Relaxed structures: P63/mcm Nb5N6(0001) on P63/mmc Ti3AlC2(0001)

1 cell of Nb5N6(0001) on 3 of Ti3AlC2(0001), with [2-1-10] along [1-100]; the film is strained by +2.2% and +2.2% in the plane and −1.5% along its normal. The learned potential PET-MAD placed the film on the substrate, for up to three pairs of terminations. DFT then relaxed up to 6 Å on each side of the interface, with the rest of the substrate held and the rest of the film rigid, and the same atoms of each slab alone.

The interface (6 Al, 12 C, 18 N, 15 Nb and 18 Ti atoms), relaxed in r2SCAN+rVV10:
69
Lattice="0 5.3121 0 -4.6004 -2.6561 0 0 0 48" pbc="T T F"
Al -3.063 -0.002 7.308
Al -4.597 2.655 7.308
Al -1.53 2.655 7.308
Ti -1.535 -0.886 9.547
Ti -3.068 1.77 9.547
Ti -0.001 1.77 9.547
C -1.534 0.884 10.636
C -3.068 3.54 10.636
C -0.001 3.54 10.636
Ti -3.069 0 11.916
Ti -0.002 0 11.916
Ti -1.535 2.656 11.916
C -1.534 -0.885 13.205
C -3.067 1.771 13.205
C 0 1.771 13.205
Ti -3.067 -1.771 14.283
Ti -1.534 0.885 14.283
Ti 0 3.541 14.283
Al -3.067 0 16.564
Al 0 0 16.564
Al -1.534 2.656 16.564
Ti -3.067 -1.771 18.844
Ti -1.534 0.885 18.844
Ti 0 3.541 18.844
C -1.536 -0.884 19.917
C -3.07 1.773 19.917
C -0.004 1.773 19.917
Ti -3.071 0.002 21.186
Ti -0.003 0.002 21.201
Ti -1.536 2.658 21.202
C -3.071 -1.767 22.505
C -4.6 0.886 22.507
C -1.538 0.887 22.507
Ti -1.567 -0.867 23.547
Ti -4.581 -0.868 23.552
Ti -3.072 1.746 23.55
Nb -3.061 -0.007 26.123
N -4.527 -0.873 27.093
N -1.579 -0.842 27.097
N -3.078 1.697 27.093
Nb -1.474 0.935 28.376
Nb -3.039 3.461 28.376
Nb -0.068 3.552 28.376
N -4.56 -0.905 29.7
N -1.53 -0.856 29.697
N -3.088 1.739 29.699
Nb -3.058 -0.011 30.827
Nb -4.589 2.646 30.951
N -3.101 -1.747 32.165
N -1.53 0.825 32.164
N -4.544 0.901 32.165
Nb -3.017 1.793 33.48
Nb -0.037 1.786 33.479
Nb -1.521 4.37 33.48
N -3.102 -1.745 34.794
N -1.528 0.827 34.795
N -4.545 0.899 34.793
Nb -3.058 -0.006 36.042
Nb -4.59 2.646 36.042
N -4.541 -0.905 37.294
N -1.536 -0.841 37.295
N -3.092 1.726 37.296
Nb -1.468 0.924 38.594
Nb -3.04 3.464 38.593
Nb -0.053 3.556 38.594
N -4.523 -0.868 39.922
N -1.577 -0.85 39.923
N -3.062 1.692 39.928
Nb -3.055 -0.01 40.784

The strained slab of P63/mcm Nb5N6(0001) alone (18 N and 15 Nb atoms), relaxed in r2SCAN+rVV10:
33
Lattice="0 5.3121 0 -4.6004 -2.6561 0 0 0 28" pbc="T T F"
Nb -3.068 -0.002 6.669
N -4.533 -0.866 7.561
N -1.587 -0.837 7.561
N -3.087 1.698 7.561
Nb -1.482 0.941 8.887
Nb -3.049 3.462 8.885
Nb -0.083 3.561 8.885
N -4.552 -0.899 10.193
N -1.551 -0.839 10.194
N -3.105 1.725 10.193
Nb -3.064 -0.012 11.389
Nb -4.59 2.649 11.483
N -3.111 -1.741 12.685
N -1.54 0.83 12.684
N -4.554 0.906 12.685
Nb -3.026 1.798 14.001
Nb -0.047 1.791 13.999
Nb -1.53 4.375 14
N -3.111 -1.74 15.315
N -1.538 0.833 15.315
N -4.555 0.904 15.314
Nb -3.067 -0.001 16.562
Nb -4.6 2.651 16.562
N -4.55 -0.9 17.814
N -1.545 -0.836 17.815
N -3.101 1.731 17.816
Nb -1.477 0.929 19.114
Nb -3.05 3.47 19.114
Nb -0.063 3.561 19.114
N -4.533 -0.863 20.443
N -1.586 -0.845 20.443
N -3.072 1.697 20.449
Nb -3.064 -0.005 21.304

The interface (6 Al, 12 C, 18 N, 15 Nb and 18 Ti atoms), relaxed in r2SCAN+rVV10:
69
Lattice="0 5.3121 0 -4.6004 -2.6561 0 0 0 48" pbc="T T F"
Ti -3.068 -1.77 7.317
Ti -1.535 0.886 7.317
Ti -0.001 3.542 7.317
C -1.534 -0.885 8.356
C -3.067 1.771 8.356
C 0 1.771 8.356
Ti -3.069 0.001 9.674
Ti -0.002 0.001 9.674
Ti -1.535 2.657 9.674
C -3.066 -1.771 10.952
C -4.599 0.886 10.952
C -1.532 0.886 10.952
Ti -1.534 -0.885 12.025
Ti -3.067 1.771 12.025
Ti 0 1.771 12.025
Al -3.067 0 14.305
Al 0 0 14.305
Al -1.534 2.656 14.305
Ti -1.534 -0.885 16.586
Ti -3.067 1.771 16.586
Ti 0 1.771 16.586
C -3.067 -1.771 17.664
C -1.534 0.885 17.664
C 0 3.541 17.664
Ti -3.063 0.003 18.952
Ti -0.003 0.002 18.951
Ti -1.534 2.651 18.952
C -1.535 -0.86 20.24
C -3.046 1.759 20.244
C -0.022 1.759 20.24
Ti -3.066 -1.769 21.265
Ti -0.001 3.54 21.264
Ti -1.532 0.885 21.441
Al -3.64 -0.333 23.609
Al -4.026 2.324 23.595
Al -1.533 3.321 23.607
Nb -1.55 0.887 25.439
N -3.013 0.024 26.466
N -0.075 0.054 26.463
N -1.569 2.585 26.463
Nb -4.576 -0.831 27.741
Nb -3.148 1.783 27.743
Nb -1.53 4.367 27.741
N -3.051 -0.015 29.067
N -0.017 0.039 29.061
N -1.578 2.636 29.064
Nb -1.544 0.885 30.197
Nb -3.079 -1.773 30.325
N -1.591 -0.852 31.532
N -0.02 1.72 31.531
N -3.034 1.795 31.532
Nb -3.128 0.025 32.846
Nb -1.507 2.687 32.847
Nb -0.011 5.264 32.847
N -1.592 -0.85 34.161
N -0.019 1.722 34.162
N -3.036 1.793 34.16
Nb -3.08 -1.771 35.409
Nb -1.548 0.889 35.409
N -3.031 -0.011 36.661
N -0.026 0.053 36.662
N -1.582 2.62 36.663
Nb -4.558 -0.837 37.961
Nb -3.144 1.794 37.961
Nb -1.531 4.359 37.96
N -3.013 0.026 39.289
N -0.067 0.045 39.29
N -1.553 2.586 39.295
Nb -1.545 0.885 40.151
